Relaxed surfaces of CuAu2Ag3 (C2/m)

Miller indices refer to the conventional cell with roughly a = 9.0 Å, b = 4.0 Å, c = 5.7 Å, beta = 108.4°. A slab's termination, or an adsorbate's site, needn't be the most stable one. Unless it was free, the lattice is the bulk crystal's, which may come from another functional.

A (310) slab (12 Ag, 8 Au and 4 Cu atoms), relaxed in r2SCAN:
24
Lattice="5.7475 0 0 1.3328 7.3776 0 0 0 21.4277" pbc="T T F"
Ag 2.77 1.679 7.144
Ag 4.196 4.11 7.177
Ag 5.602 6.569 7.186
Au 5.682 1.664 7.25
Au 2.642 6.512 7.257
Cu 1.323 4.068 7.448
Ag 2.877 0.011 9.521
Au 5.709 4.955 9.548
Au 1.356 2.43 9.613
Ag 4.268 2.47 9.564
Ag 2.806 4.927 9.554
Cu 7.071 7.372 9.567
Au 4.392 0.825 11.814
Ag 1.479 0.786 11.863
Ag 2.87 3.245 11.907
Cu 5.756 3.262 11.86
Au 1.372 5.678 11.88
Ag 4.274 5.706 11.874
Cu 5.757 6.566 13.98
Au 5.813 1.592 14.177
Ag 1.478 4.064 14.242
Au 4.438 4.122 14.171
Ag 2.978 1.577 14.283
Ag 2.884 6.524 14.251

A (310) slab with H added as an adsorbate (24 Ag, 16 Au, 8 Cu and 1 H atoms), relaxed in r2SCAN with the first 24 atoms held:
49
Lattice="-4.4147 7.3776 0 -7.0803 -7.3776 0 0 0 21.4277" pbc="T T F"
Ag -8.632 -3.268 5.927
Ag -7.225 -0.809 5.936
Ag -1.478 -0.809 5.936
Ag -8.725 1.679 5.894
Ag -2.978 1.679 5.894
Ag -7.299 4.11 5.927
Au -7.146 -5.714 6
Au -10.185 -0.866 6.007
Au -4.438 -0.866 6.007
Au -5.813 1.664 6
Cu -5.757 -3.31 6.198
Cu -4.425 4.068 6.198
Ag -10.022 -2.45 8.304
Ag -4.274 -2.45 8.304
Au -7.119 -2.422 8.298
Ag -8.618 0.011 8.271
Cu -5.756 -0.006 8.317
Ag -2.87 0.011 8.271
Cu -0.009 -0.006 8.317
Ag -7.227 2.47 8.314
Ag -1.479 2.47 8.314
Au -5.786 4.955 8.298
Au -5.725 -4.947 8.363
Au -4.392 2.43 8.363
Cu -7.074 -4.112 10.611
Ag -8.544 -1.675 10.622
Ag -2.809 -1.68 10.615
Ag -10.009 0.771 10.613
Au -7.096 0.823 10.575
Ag -4.26 0.787 10.615
Au -1.347 0.827 10.565
Cu -5.727 3.264 10.615
Ag -4.217 -4.139 10.667
Au -5.682 -1.693 10.656
Ag -2.867 3.234 10.68
Au -4.387 5.687 10.676
Cu -7.05 -0.82 12.744
Cu -1.331 -0.818 12.781
Au -6.967 -5.745 12.884
Au -8.388 -3.247 12.915
Au -5.673 1.587 12.915
Au -7.057 4.069 12.889
Ag -5.594 -3.294 13.012
Ag -9.929 -0.852 13.007
Ag -4.192 -0.862 13.03
Ag -8.508 1.562 13.047
Ag -4.258 4.053 13.012
Ag -2.74 1.605 13.1
H -2.477 -0.226 13.794

A (310) slab with H added as an adsorbate (24 Ag, 16 Au, 8 Cu and 1 H atoms), relaxed in r2SCAN with the first 24 atoms held:
49
Lattice="-4.4147 7.3776 0 -7.0803 -7.3776 0 0 0 21.4277" pbc="T T F"
Ag -8.632 -3.268 5.927
Ag -7.225 -0.809 5.936
Ag -1.478 -0.809 5.936
Ag -8.725 1.679 5.894
Ag -2.978 1.679 5.894
Ag -7.299 4.11 5.927
Au -7.146 -5.714 6
Au -10.185 -0.866 6.007
Au -4.438 -0.866 6.007
Au -5.813 1.664 6
Cu -5.757 -3.31 6.198
Cu -4.425 4.068 6.198
Ag -10.022 -2.45 8.304
Ag -4.274 -2.45 8.304
Au -7.119 -2.422 8.298
Ag -8.618 0.011 8.271
Cu -5.756 -0.006 8.317
Ag -2.87 0.011 8.271
Cu -0.009 -0.006 8.317
Ag -7.227 2.47 8.314
Ag -1.479 2.47 8.314
Au -5.786 4.955 8.298
Au -5.725 -4.947 8.363
Au -4.392 2.43 8.363
Cu -7.055 -4.088 10.625
Au -5.684 -1.672 10.605
Ag -8.522 -1.649 10.647
Ag -2.809 -1.646 10.64
Ag -9.999 0.798 10.618
Au -7.091 0.827 10.602
Ag -4.257 0.796 10.63
Au -1.343 0.847 10.576
Cu -5.743 3.279 10.604
Au -4.364 5.704 10.639
Ag -4.214 -4.105 10.688
Ag -2.877 3.269 10.654
Cu -1.333 -0.775 12.732
Cu -6.982 -0.779 12.809
Au -6.984 -5.747 12.91
Au -8.425 -3.266 12.902
Au -5.644 1.696 12.909
Au -7.037 4.165 12.92
Ag -9.912 -0.811 12.996
Ag -8.496 1.624 13.032
Ag -2.748 1.6 13.038
Ag -4.243 4.133 13.015
Ag -5.612 -3.259 13.059
Ag -4.183 -0.804 13.072
H -5.905 -1.454 13.862

A (310) slab with H added as an adsorbate (24 Ag, 16 Au, 8 Cu and 1 H atoms), relaxed in r2SCAN with the first 24 atoms held:
49
Lattice="-4.4147 7.3776 0 -7.0803 -7.3776 0 0 0 21.4277" pbc="T T F"
Ag -8.632 -3.268 5.927
Ag -7.225 -0.809 5.936
Ag -1.478 -0.809 5.936
Ag -8.725 1.679 5.894
Ag -2.978 1.679 5.894
Ag -7.299 4.11 5.927
Au -7.146 -5.714 6
Au -10.185 -0.866 6.007
Au -4.438 -0.866 6.007
Au -5.813 1.664 6
Cu -5.757 -3.31 6.198
Cu -4.425 4.068 6.198
Ag -10.022 -2.45 8.304
Ag -4.274 -2.45 8.304
Au -7.119 -2.422 8.298
Ag -8.618 0.011 8.271
Cu -5.756 -0.006 8.317
Ag -2.87 0.011 8.271
Cu -0.009 -0.006 8.317
Ag -7.227 2.47 8.314
Ag -1.479 2.47 8.314
Au -5.786 4.955 8.298
Au -5.725 -4.947 8.363
Au -4.392 2.43 8.363
Ag -8.552 -1.653 10.63
Au -5.695 -1.689 10.628
Ag -2.78 -1.655 10.645
Ag -10.006 0.8 10.629
Au -7.092 0.833 10.575
Ag -4.254 0.793 10.617
Au -1.341 0.823 10.568
Cu -5.732 3.271 10.617
Au -4.356 5.691 10.636
Cu -7.043 -4.161 10.662
Ag -4.192 -4.122 10.657
Ag -2.856 3.253 10.661
Cu -7.067 -0.804 12.73
Cu -1.294 -0.832 12.802
Au -8.372 -3.251 12.913
Au -5.668 1.601 12.923
Au -7.045 4.133 12.921
Au -7.009 -5.755 12.993
Ag -5.588 -3.314 12.979
Ag -4.198 -0.855 12.999
Ag -8.49 1.597 13.03
Ag -2.78 1.585 13.02
Ag -4.251 4.058 12.988
Ag -9.89 -0.871 13.053
H -0.164 0.006 13.788

A (310) slab with CO added as an adsorbate (24 Ag, 16 Au, 1 C, 8 Cu and 1 O atoms), relaxed in r2SCAN with the first 24 atoms held:
50
Lattice="-4.4147 7.3776 0 -7.0803 -7.3776 0 0 0 21.4277" pbc="T T F"
Ag -8.632 -3.268 5.927
Ag -7.225 -0.809 5.936
Ag -1.478 -0.809 5.936
Ag -8.725 1.679 5.894
Ag -2.978 1.679 5.894
Ag -7.299 4.11 5.927
Au -7.146 -5.714 6
Au -10.185 -0.866 6.007
Au -4.438 -0.866 6.007
Au -5.813 1.664 6
Cu -5.757 -3.31 6.198
Cu -4.425 4.068 6.198
Ag -10.022 -2.45 8.304
Ag -4.274 -2.45 8.304
Au -7.119 -2.422 8.298
Ag -8.618 0.011 8.271
Cu -5.756 -0.006 8.317
Ag -2.87 0.011 8.271
Cu -0.009 -0.006 8.317
Ag -7.227 2.47 8.314
Ag -1.479 2.47 8.314
Au -5.786 4.955 8.298
Au -5.725 -4.947 8.363
Au -4.392 2.43 8.363
Cu -7.064 -4.097 10.601
Ag -8.538 -1.655 10.612
Au -5.69 -1.676 10.626
Ag -10.005 0.79 10.608
Au -7.089 0.846 10.575
Ag -4.249 0.807 10.617
Au -1.347 0.82 10.601
Cu -5.731 3.279 10.613
Ag -2.854 3.267 10.647
Ag -4.215 -4.117 10.651
Ag -2.783 -1.65 10.651
Au -4.373 5.701 10.662
Cu -7.052 -0.789 12.731
Cu -1.257 -0.781 12.837
Au -6.944 -5.682 12.882
Au -8.362 -3.218 12.915
Au -5.658 1.608 12.926
Au -7.067 4.091 12.893
Ag -5.569 -3.249 13.01
Ag -9.867 -0.821 12.988
Ag -4.192 -0.819 12.988
Ag -8.489 1.604 13.041
Ag -2.752 1.635 13.018
Ag -4.24 4.065 12.982
C -1.199 -0.785 14.68
O -1.198 -0.782 15.819

A (11-2) slab (12 Ag, 8 Au and 4 Cu atoms), relaxed in r2SCAN:
24
Lattice="4.9172 0 0 0.1027 8.597 0 0 0 21.4688" pbc="T T F"
Ag 4.946 2.822 7.213
Ag 2.522 4.284 7.215
Ag 0.069 5.801 7.174
Au 2.546 7.223 7.215
Au 2.537 1.417 7.275
Cu 0.026 0.002 7.401
Au 0.802 1.413 9.563
Cu 3.296 2.824 9.571
Au 0.864 4.23 9.586
Ag 3.302 5.635 9.563
Ag 0.883 7.088 9.574
Ag 3.383 8.57 9.588
Ag 4.066 1.353 11.895
Ag 1.648 2.805 11.905
Au 4.085 4.21 11.883
Cu 1.653 5.617 11.898
Au 4.147 7.027 11.906
Ag 1.669 8.468 11.881
Cu 4.924 8.438 14.068
Au 2.412 7.024 14.193
Au 2.403 1.218 14.254
Ag 4.88 2.64 14.295
Ag 2.428 4.156 14.254
Ag 4.921 5.618 14.256

A (11-2) slab with H added as an adsorbate (24 Ag, 16 Au, 8 Cu and 1 H atoms), relaxed in r2SCAN with the first 24 atoms held:
49
Lattice="-9.8344 0 0 4.8145 -8.597 0 0 0 21.4688" pbc="T T F"
Ag -4.951 -2.796 5.924
Ag -0.034 -2.796 5.924
Au -2.482 -7.18 6.025
Au 2.435 -7.18 6.025
Ag -4.991 -5.775 5.963
Ag -0.074 -5.775 5.963
Ag -7.415 -4.313 5.965
Ag -2.498 -4.313 5.965
Au -7.391 -1.374 5.965
Au -2.474 -1.374 5.965
Cu -4.994 -8.595 6.151
Cu -0.077 -8.595 6.151
Au -4.218 -7.184 8.313
Au 0.699 -7.184 8.313
Cu -1.723 -5.773 8.321
Cu 3.194 -5.773 8.321
Au -4.156 -4.367 8.336
Au 0.762 -4.367 8.336
Ag -6.635 -2.962 8.313
Ag -1.718 -2.962 8.313
Ag -4.136 -1.509 8.324
Ag 0.781 -1.509 8.324
Ag -6.554 -0.027 8.338
Ag -1.637 -0.027 8.338
Ag -0.967 -7.236 10.63
Ag 3.944 -7.237 10.624
Au -5.864 -4.395 10.64
Au -0.948 -4.379 10.62
Cu -3.371 -2.971 10.628
Cu 1.541 -2.973 10.643
Au -5.799 -1.57 10.646
Ag -8.279 -0.118 10.634
Ag -3.355 -0.119 10.633
Ag -3.387 -5.79 10.658
Ag 1.534 -5.799 10.667
Au -0.873 -1.549 10.667
Cu -5.014 -0.15 12.812
Au -7.543 -1.565 12.926
Au -2.659 -1.626 12.914
Cu -0.09 -0.163 12.875
Au -2.598 -7.376 13.004
Ag -0.143 -5.951 13.033
Ag -2.602 -4.458 13.005
Ag 2.298 -4.428 13.004
Ag -5.057 -2.997 13.005
Ag -0.122 -2.978 12.999
Au 2.236 -7.405 13.068
Ag -5.055 -5.937 13.057
H 3.864 -7.63 13.823

A (11-2) slab with H added as an adsorbate (24 Ag, 16 Au, 8 Cu and 1 H atoms), relaxed in r2SCAN with the first 24 atoms held:
49
Lattice="-9.8344 0 0 4.8145 -8.597 0 0 0 21.4688" pbc="T T F"
Ag -4.951 -2.796 5.924
Ag -0.034 -2.796 5.924
Au -2.482 -7.18 6.025
Au 2.435 -7.18 6.025
Ag -4.991 -5.775 5.963
Ag -0.074 -5.775 5.963
Ag -7.415 -4.313 5.965
Ag -2.498 -4.313 5.965
Au -7.391 -1.374 5.965
Au -2.474 -1.374 5.965
Cu -4.994 -8.595 6.151
Cu -0.077 -8.595 6.151
Au -4.218 -7.184 8.313
Au 0.699 -7.184 8.313
Cu -1.723 -5.773 8.321
Cu 3.194 -5.773 8.321
Au -4.156 -4.367 8.336
Au 0.762 -4.367 8.336
Ag -6.635 -2.962 8.313
Ag -1.718 -2.962 8.313
Ag -4.136 -1.509 8.324
Ag 0.781 -1.509 8.324
Ag -6.554 -0.027 8.338
Ag -1.637 -0.027 8.338
Ag -0.961 -7.241 10.627
Ag -3.376 -5.788 10.646
Ag 1.549 -5.792 10.641
Au -5.855 -4.378 10.626
Au -0.93 -4.396 10.644
Cu -3.373 -2.976 10.643
Cu 1.548 -2.973 10.644
Au -0.869 -1.569 10.648
Ag -8.265 -0.134 10.618
Ag -3.343 -0.13 10.619
Ag 3.947 -7.243 10.658
Au -5.778 -1.553 10.67
Cu -0.098 -0.15 12.822
Au -7.541 -1.556 12.933
Au -2.607 -1.617 12.906
Cu -5.063 -0.161 12.864
Au -2.662 -7.366 12.995
Ag -2.616 -4.453 13.013
Ag 2.321 -4.423 12.987
Ag -5.031 -2.979 13.015
Ag -0.1 -2.979 13.004
Au 2.348 -7.409 13.06
Ag -5.083 -5.936 13.051
Ag -0.164 -5.924 13.059
H 0.661 -7.628 13.746

A (11-2) slab with H added as an adsorbate (24 Ag, 16 Au, 8 Cu and 1 H atoms), relaxed in r2SCAN with the first 24 atoms held:
49
Lattice="-9.8344 0 0 4.8145 -8.597 0 0 0 21.4688" pbc="T T F"
Ag -4.951 -2.796 5.924
Ag -0.034 -2.796 5.924
Au -2.482 -7.18 6.025
Au 2.435 -7.18 6.025
Ag -4.991 -5.775 5.963
Ag -0.074 -5.775 5.963
Ag -7.415 -4.313 5.965
Ag -2.498 -4.313 5.965
Au -7.391 -1.374 5.965
Au -2.474 -1.374 5.965
Cu -4.994 -8.595 6.151
Cu -0.077 -8.595 6.151
Au -4.218 -7.184 8.313
Au 0.699 -7.184 8.313
Cu -1.723 -5.773 8.321
Cu 3.194 -5.773 8.321
Au -4.156 -4.367 8.336
Au 0.762 -4.367 8.336
Ag -6.635 -2.962 8.313
Ag -1.718 -2.962 8.313
Ag -4.136 -1.509 8.324
Ag 0.781 -1.509 8.324
Ag -6.554 -0.027 8.338
Ag -1.637 -0.027 8.338
Ag -0.962 -7.242 10.638
Ag 3.949 -7.249 10.65
Ag 1.536 -5.791 10.649
Au -5.866 -4.395 10.619
Au -0.946 -4.388 10.63
Cu -3.375 -2.985 10.635
Au -5.79 -1.571 10.641
Au -0.879 -1.562 10.644
Ag -8.267 -0.133 10.623
Ag -3.395 -5.797 10.667
Cu 1.551 -2.995 10.664
Ag -3.347 -0.106 10.651
Cu -5.017 -0.162 12.818
Cu -0.073 -0.187 12.812
Au -7.514 -1.571 12.93
Au -2.605 -1.591 12.922
Au -2.626 -7.391 13.004
Ag -0.155 -5.96 13.02
Ag -2.597 -4.446 13.006
Ag 2.319 -4.409 13.034
Ag -5.016 -2.984 12.986
Ag -0.107 -2.982 12.986
Au 2.265 -7.453 13.114
Ag -5.041 -5.966 13.098
H 2.953 -6.07 13.926

A (11-2) slab with CO added as an adsorbate (24 Ag, 16 Au, 1 C, 8 Cu and 1 O atoms), relaxed in r2SCAN with the first 24 atoms held:
50
Lattice="-9.8344 0 0 4.8145 -8.597 0 0 0 21.4688" pbc="T T F"
Ag -4.951 -2.796 5.924
Ag -0.034 -2.796 5.924
Au -2.482 -7.18 6.025
Au 2.435 -7.18 6.025
Ag -4.991 -5.775 5.963
Ag -0.074 -5.775 5.963
Ag -7.415 -4.313 5.965
Ag -2.498 -4.313 5.965
Au -7.391 -1.374 5.965
Au -2.474 -1.374 5.965
Cu -4.994 -8.595 6.151
Cu -0.077 -8.595 6.151
Au -4.218 -7.184 8.313
Au 0.699 -7.184 8.313
Cu -1.723 -5.773 8.321
Cu 3.194 -5.773 8.321
Au -4.156 -4.367 8.336
Au 0.762 -4.367 8.336
Ag -6.635 -2.962 8.313
Ag -1.718 -2.962 8.313
Ag -4.136 -1.509 8.324
Ag 0.781 -1.509 8.324
Ag -6.554 -0.027 8.338
Ag -1.637 -0.027 8.338
Ag -0.954 -7.246 10.634
Ag 1.538 -5.794 10.646
Au -5.865 -4.402 10.621
Au -0.95 -4.385 10.622
Cu -3.366 -2.989 10.632
Cu 1.542 -2.98 10.644
Au -5.786 -1.577 10.643
Ag -3.349 -0.137 10.618
Ag 3.962 -7.272 10.675
Ag -3.382 -5.804 10.653
Au -0.862 -1.556 10.69
Ag -8.276 -0.136 10.652
Cu -5.033 -0.177 12.817
Au -7.498 -1.617 12.922
Au -2.678 -1.61 12.913
Cu -0.134 -0.213 12.945
Au -2.588 -7.381 12.992
Au 2.228 -7.384 12.989
Ag -5.06 -5.96 13.036
Ag -2.605 -4.458 13.005
Ag 2.319 -4.476 13.011
Ag -5.043 -3.024 13.005
Ag -0.101 -3.033 12.996
Ag -0.159 -5.949 13.052
C -0.117 -0.224 14.796
O -0.105 -0.214 15.933

A (11-2) slab with CO added as an adsorbate (24 Ag, 16 Au, 1 C, 8 Cu and 1 O atoms), relaxed in r2SCAN with the first 24 atoms held:
50
Lattice="-9.8344 0 0 4.8145 -8.597 0 0 0 21.4688" pbc="T T F"
Ag -4.951 -2.796 5.924
Ag -0.034 -2.796 5.924
Au -2.482 -7.18 6.025
Au 2.435 -7.18 6.025
Ag -4.991 -5.775 5.963
Ag -0.074 -5.775 5.963
Ag -7.415 -4.313 5.965
Ag -2.498 -4.313 5.965
Au -7.391 -1.374 5.965
Au -2.474 -1.374 5.965
Cu -4.994 -8.595 6.151
Cu -0.077 -8.595 6.151
Au -4.218 -7.184 8.313
Au 0.699 -7.184 8.313
Cu -1.723 -5.773 8.321
Cu 3.194 -5.773 8.321
Au -4.156 -4.367 8.336
Au 0.762 -4.367 8.336
Ag -6.635 -2.962 8.313
Ag -1.718 -2.962 8.313
Ag -4.136 -1.509 8.324
Ag 0.781 -1.509 8.324
Ag -6.554 -0.027 8.338
Ag -1.637 -0.027 8.338
Ag -0.962 -7.229 10.632
Ag -3.375 -5.78 10.647
Au -5.855 -4.398 10.619
Au -0.926 -4.378 10.627
Cu 1.542 -2.977 10.644
Au -5.784 -1.585 10.64
Ag -8.257 -0.135 10.605
Ag 3.945 -7.258 10.666
Ag 1.546 -5.812 10.677
Cu -3.345 -2.94 10.694
Au -0.906 -1.555 10.679
Ag -3.364 -0.12 10.656
Cu -5.157 -0.163 12.78
Cu 0.019 -0.133 12.788
Au -7.524 -1.577 12.935
Au -2.637 -7.365 13.008
Ag -0.157 -5.951 13.05
Ag -5.044 -5.924 13.047
Ag -2.59 -4.455 13.012
Ag 2.32 -4.424 13.012
Ag -5.038 -2.994 13.001
Ag -0.093 -2.985 13.003
Au -2.619 -1.626 13.007
Au 2.315 -7.29 13.098
C -2.553 -0.217 14.618
O -2.544 -0.227 15.772
